Relaxed structures: I4/mmm TaNi2(001) on I4/mcm Fe2B(001)

5 cells of TaNi2(001) on 2 of Fe2B(001), with [120] along [1-10]; the film is strained by +2.5% and +2.5% in the plane and −1.5% along its normal. The learned potential PET-MAD placed the film on the substrate, for up to three pairs of terminations. DFT then relaxed up to 6 Å on each side of the interface, with the rest of the substrate held and the rest of the film rigid, and the same atoms of each slab alone.

The interface (24 B, 48 Fe, 30 Ni and 15 Ta atoms), relaxed in r2SCAN+rVV10:
117
Lattice="5.0809 5.0809 0 -5.0809 5.0809 0 0 0 38.4" pbc="T T F"
B 0 0 7.415
B 0 5.081 7.415
Fe 0.849 1.692 8.472
Fe -0.849 3.389 8.472
Fe -3.389 4.232 8.472
Fe 1.692 4.232 8.472
Fe -1.692 5.93 8.472
Fe 3.389 5.93 8.472
Fe 0.849 6.773 8.472
Fe -0.849 8.47 8.472
B 0 0 9.528
B -2.54 2.54 9.528
B 2.54 2.541 9.528
B 0 5.081 9.528
Fe -0.849 1.692 10.585
Fe 0.849 3.389 10.585
Fe -1.692 4.232 10.585
Fe 3.389 4.232 10.585
Fe -3.389 5.93 10.585
Fe 1.692 5.93 10.585
Fe -0.849 6.773 10.585
Fe 0.849 8.47 10.585
B 0 0 11.641
B -2.54 2.54 11.641
B 2.54 2.541 11.641
B 0 5.081 11.641
Fe 0.849 1.692 12.698
Fe -0.849 3.389 12.698
Fe -3.389 4.232 12.698
Fe 1.692 4.232 12.698
Fe -1.692 5.93 12.698
Fe 3.389 5.93 12.698
Fe 0.849 6.773 12.698
Fe -0.849 8.47 12.698
B 0 0 13.754
B -2.54 2.54 13.754
B 2.54 2.541 13.754
B 0 5.081 13.754
Fe -0.834 1.69 14.812
Fe 0.835 3.394 14.81
Fe -1.687 4.246 14.81
Fe 3.391 4.247 14.812
Fe -3.391 5.915 14.812
Fe 1.687 5.916 14.81
Fe -0.835 6.767 14.81
Fe 0.834 8.472 14.812
B -2.54 2.541 15.798
B 2.541 2.541 15.798
B 0 0 15.916
B 0 5.081 15.927
Fe 0.869 1.728 16.921
Fe -0.878 3.372 16.934
Fe -3.353 4.212 16.921
Fe 1.709 4.203 16.934
Fe 3.353 5.95 16.921
Fe -1.709 5.959 16.934
Fe 0.878 6.79 16.934
Fe -0.869 8.434 16.921
B 0 0 17.853
B 0 5.081 17.881
B -2.54 2.54 18.108
B 2.541 2.541 18.108
Fe -0.772 1.662 19.008
Fe 3.419 4.309 19.008
Fe -3.419 5.854 19.008
Fe 0.773 8.5 19.008
Fe 0.826 3.489 19.11
Fe -1.592 4.255 19.11
Fe 1.592 5.907 19.11
Fe -0.826 6.673 19.11
B -2.54 2.541 19.97
B 2.541 2.541 19.97
Ni -0.001 5.08 20.829
Ni 0.826 1.796 20.952
Ni -3.286 4.255 20.952
Ni 3.287 5.907 20.952
Ni -0.826 8.368 20.952
Ta -1.081 3.087 21.934
Ta 1.994 4.001 21.933
Ta -1.994 6.163 21.933
Ta 1.081 7.075 21.932
Ta 0 0.001 22.388
Ni 0 5.081 23.311
Ni 1.071 2.127 23.376
Ni -2.954 4.012 23.376
Ni 2.953 6.15 23.375
Ni -1.071 8.037 23.376
Ni -0.989 3.028 24.612
Ni 2.051 4.093 24.613
Ni -2.051 6.07 24.613
Ni 0.989 7.134 24.612
Ni 0 0.001 24.735
Ta 1.016 2.033 25.914
Ta -3.049 4.065 25.914
Ta 0 5.081 25.914
Ta 3.049 6.098 25.914
Ta -1.016 8.13 25.914
Ni -1.016 3.047 27.201
Ni 2.033 4.063 27.201
Ni -5.08 5.08 27.201
Ni -2.032 6.096 27.201
Ni 1.017 7.112 27.201
Ni 1.016 2.031 28.453
Ni -3.049 4.064 28.453
Ni 0 5.08 28.453
Ni 3.048 6.096 28.453
Ni -1.016 8.129 28.453
Ta -1.023 3.044 29.772
Ta 2.026 4.06 29.772
Ta 5.075 5.076 29.772
Ta -2.039 6.092 29.772
Ta 1.01 7.109 29.772
Ni 1.01 2.027 30.954
Ni -3.054 4.059 30.954
Ni -0.006 5.076 30.954
Ni 3.043 6.092 30.954
Ni -1.022 8.124 30.954

The strained slab of I4/mmm TaNi2(001) alone (30 Ni and 15 Ta atoms), relaxed in r2SCAN+rVV10:
45
Lattice="5.0809 5.0809 0 -5.0809 5.0809 0 0 0 24" pbc="T T F"
Ni 1.016 2.033 6.973
Ni -3.048 4.065 6.973
Ni 0 5.081 6.973
Ni 3.049 6.098 6.973
Ni -1.016 8.13 6.973
Ta 0.001 0 8.157
Ta -1.016 3.049 8.156
Ta 2.033 4.065 8.156
Ta -2.032 6.097 8.156
Ta 1.017 7.113 8.156
Ni 1.018 2.034 9.454
Ni -3.048 4.064 9.454
Ni 0 5.081 9.453
Ni 3.049 6.098 9.454
Ni -1.017 8.13 9.454
Ni 0 0.001 10.71
Ni -1.015 3.049 10.71
Ni 2.033 4.066 10.71
Ni -2.032 6.097 10.71
Ni 1.016 7.113 10.71
Ta 1.017 2.032 12.001
Ta -3.048 4.065 12.001
Ta 0 5.081 12.001
Ta 3.049 6.097 12.001
Ta -1.016 8.13 12.001
Ni -1.015 3.047 13.288
Ni 2.033 4.063 13.288
Ni -5.08 5.079 13.288
Ni -2.031 6.095 13.288
Ni 1.017 7.111 13.288
Ni 1.016 2.031 14.54
Ni -3.048 4.063 14.54
Ni 0 5.079 14.54
Ni 3.049 6.096 14.54
Ni -1.016 8.128 14.54
Ta -1.022 3.043 15.858
Ta 2.027 4.059 15.858
Ta 5.075 5.076 15.858
Ta -2.038 6.092 15.858
Ta 1.01 7.108 15.858
Ni 1.011 2.027 17.041
Ni -3.054 4.059 17.041
Ni -0.006 5.075 17.041
Ni 3.043 6.091 17.041
Ni -1.022 8.124 17.041

The interface (24 B, 48 Fe, 30 Ni and 15 Ta atoms), relaxed in r2SCAN+rVV10:
117
Lattice="5.0809 5.0809 0 -5.0809 5.0809 0 0 0 35.84" pbc="T T F"
Fe -0.849 1.692 6.583
Fe 0.849 3.389 6.583
Fe -1.692 4.232 6.583
Fe 3.389 4.232 6.583
Fe -3.389 5.93 6.583
Fe 1.692 5.93 6.583
Fe -0.849 6.773 6.583
Fe 0.849 8.47 6.583
B 0 0 7.639
B -2.54 2.54 7.639
B 2.54 2.54 7.639
B 0 5.081 7.639
Fe 0.849 1.692 8.696
Fe -0.849 3.389 8.696
Fe -3.389 4.232 8.696
Fe 1.692 4.232 8.696
Fe -1.692 5.93 8.696
Fe 3.389 5.93 8.696
Fe 0.849 6.773 8.696
Fe -0.849 8.47 8.696
B 0 0 9.752
B -2.54 2.54 9.752
B 2.54 2.541 9.752
B 0 5.081 9.752
Fe -0.849 1.692 10.809
Fe 0.849 3.389 10.809
Fe -1.692 4.232 10.809
Fe 3.389 4.232 10.809
Fe -3.389 5.93 10.809
Fe 1.692 5.93 10.809
Fe -0.849 6.773 10.809
Fe 0.849 8.47 10.809
B 0 0 11.865
B -2.54 2.54 11.865
B 2.54 2.541 11.865
B 0 5.081 11.865
Fe 0.849 1.692 12.921
Fe -0.849 3.389 12.921
Fe -3.389 4.232 12.921
Fe 1.692 4.232 12.921
Fe -1.692 5.93 12.921
Fe 3.389 5.93 12.921
Fe 0.849 6.773 12.921
Fe -0.849 8.47 12.921
B 2.542 7.619 13.936
B 2.534 2.536 13.954
B -0.002 5.074 13.981
B 5.079 5.082 14.006
Fe -0.882 1.696 15.037
Fe 0.831 3.366 15.043
Fe -1.724 4.231 15.044
Fe 3.362 4.222 15.008
Fe 1.687 5.938 15.04
Fe -0.856 6.774 15.027
Fe 0.885 8.471 15.028
Fe -3.398 5.953 15.05
B -0.001 0.002 15.979
B 2.506 2.523 16.139
B -0.011 5.067 16.106
B 2.524 7.627 16.188
Fe -0.808 8.423 16.994
Fe -0.803 3.32 17.074
Fe 1.747 4.274 17.084
Fe -1.766 5.867 17.079
Fe 0.827 6.773 17.101
Fe 3.506 5.934 17.209
Fe 0.851 1.584 17.292
Fe -3.54 4.252 17.288
B 2.531 2.573 18.141
B -0.026 5.082 18.088
B 2.501 7.591 18.096
B -4.863 5.19 18.819
Ni -1.723 4.194 19.039
Ni 3.63 4.233 18.98
Ni -0.846 6.874 19.039
Ni 0.785 3.397 19.095
Ni 1.685 5.837 19.13
Ta -1.139 1.789 19.866
Ta -3.164 6.14 19.975
Ta 1.053 8.276 19.971
Ta -0.189 5.154 20.626
Ta 2.488 3.914 20.915
Ni 5.01 5.045 21.407
Ni 0.535 2.713 21.491
Ni -2.055 3.786 21.518
Ni 1.988 6.306 21.567
Ni -0.856 7.362 21.566
Ni -2.96 6.113 22.707
Ni -1.075 1.925 22.926
Ni 1.023 8.249 22.859
Ni 0.104 5.012 22.962
Ni 3.283 4.14 23.056
Ta 1.105 3.058 24.146
Ta -1.943 4.075 24.146
Ta -4.992 5.091 24.146
Ta 2.121 6.107 24.146
Ta -0.927 7.123 24.146
Ni -0.929 2.043 25.433
Ni 3.136 4.075 25.433
Ni 0.087 5.091 25.433
Ni -2.961 6.107 25.433
Ni 1.103 8.14 25.433
Ni 1.104 3.058 26.686
Ni -1.945 4.074 26.686
Ni -4.993 5.091 26.686
Ni 2.12 6.107 26.686
Ni -0.929 7.123 26.686
Ta -0.932 2.036 28.004
Ta 3.132 4.068 28.004
Ta 0.084 5.084 28.004
Ta -2.965 6.101 28.004
Ta 1.1 8.133 28.004
Ni 1.1 3.053 29.186
Ni -1.949 4.069 29.186
Ni -4.998 5.085 29.186
Ni 2.116 6.101 29.186
Ni -0.933 7.117 29.186

The interface (24 B, 48 Fe, 30 Ni and 15 Ta atoms), relaxed in r2SCAN+rVV10:
117
Lattice="5.0809 5.0809 0 -5.0809 5.0809 0 0 0 38.4" pbc="T T F"
B 0 0 7.448
B -2.54 2.54 7.448
B 2.54 2.54 7.448
B 0 5.081 7.448
Fe 0.849 1.692 8.505
Fe -0.849 3.389 8.505
Fe -3.389 4.232 8.505
Fe 1.692 4.232 8.505
Fe -1.692 5.93 8.505
Fe 3.389 5.93 8.505
Fe 0.849 6.773 8.505
Fe -0.849 8.47 8.505
B 0 0 9.561
B -2.54 2.54 9.561
B 2.54 2.541 9.561
B 0 5.081 9.561
Fe -0.849 1.692 10.617
Fe 0.849 3.389 10.617
Fe -1.692 4.232 10.617
Fe 3.389 4.232 10.617
Fe -3.389 5.93 10.617
Fe 1.692 5.93 10.617
Fe -0.849 6.773 10.617
Fe 0.849 8.47 10.617
B 0 0 11.674
B -2.54 2.54 11.674
B 2.54 2.541 11.674
B 0 5.081 11.674
Fe 0.849 1.692 12.73
Fe -0.849 3.389 12.73
Fe -3.389 4.232 12.73
Fe 1.692 4.232 12.73
Fe -1.692 5.93 12.73
Fe 3.389 5.93 12.73
Fe 0.849 6.773 12.73
Fe -0.849 8.47 12.73
B 0 0 13.787
B -2.54 2.54 13.787
B 2.54 2.541 13.787
B 0 5.081 13.787
Fe -0.845 1.694 14.849
Fe 0.84 3.389 14.842
Fe -1.694 4.236 14.849
Fe 3.389 4.241 14.842
Fe -3.389 5.92 14.842
Fe 1.694 5.926 14.849
Fe -0.84 6.773 14.842
Fe 0.845 8.468 14.849
B 0 0 15.93
B -2.541 2.54 15.915
B 2.54 2.54 15.861
B 0 5.081 15.93
Fe 0.862 1.715 16.956
Fe -0.848 3.384 16.961
Fe -3.385 4.233 16.961
Fe 1.715 4.219 16.956
Fe -1.715 5.942 16.956
Fe 3.384 5.929 16.96
Fe 0.847 6.778 16.96
Fe -0.862 8.446 16.956
B 0 5.081 17.934
B 5.079 5.08 17.934
B -2.541 2.541 17.97
B 2.54 2.54 18.073
Fe -0.851 1.732 19.059
Fe 0.902 3.519 19.081
Fe -1.73 4.229 19.063
Fe 3.518 4.178 19.084
Fe 1.734 5.931 19.06
Fe -3.519 5.981 19.079
Fe -0.901 6.644 19.082
Fe 0.85 8.429 19.062
Ni -2.545 7.611 20.823
Ni -3.553 4.601 20.949
Ni 3.562 5.563 20.95
Ni 0.484 6.596 20.949
Ni -0.477 3.548 20.951
Ta 0.509 1.542 22.08
Ta 1.552 4.569 22.074
Ta -1.543 5.582 22.076
Ta 2.542 7.618 22.062
Ta -0.505 8.609 22.071
Ni -2.536 7.617 23.344
Ni -0.505 3.581 23.388
Ni -3.582 4.567 23.387
Ni 3.585 5.584 23.387
Ni 0.51 6.574 23.387
Ni 0.521 1.537 24.635
Ni 1.544 4.558 24.634
Ni -1.54 5.595 24.634
Ni 2.543 7.617 24.623
Ni -0.516 8.616 24.633
Ta -0.506 3.552 25.924
Ta -3.554 4.568 25.924
Ta 3.559 5.585 25.924
Ta 0.51 6.601 25.924
Ta -2.538 7.617 25.924
Ni 0.508 1.52 27.212
Ni 1.525 4.569 27.212
Ni -1.524 5.585 27.212
Ni 2.541 7.617 27.212
Ni -0.508 8.634 27.212
Ni -0.507 3.552 28.463
Ni -3.556 4.568 28.463
Ni 3.557 5.584 28.463
Ni 0.509 6.601 28.463
Ni -2.54 7.617 28.463
Ta 0.505 1.514 29.782
Ta 1.521 4.562 29.782
Ta -1.527 5.578 29.782
Ta 2.538 7.611 29.782
Ta -0.511 8.627 29.782
Ni -0.512 3.546 30.965
Ni -3.56 4.562 30.965
Ni 3.553 5.579 30.965
Ni 0.505 6.595 30.965
Ni -2.544 7.611 30.965
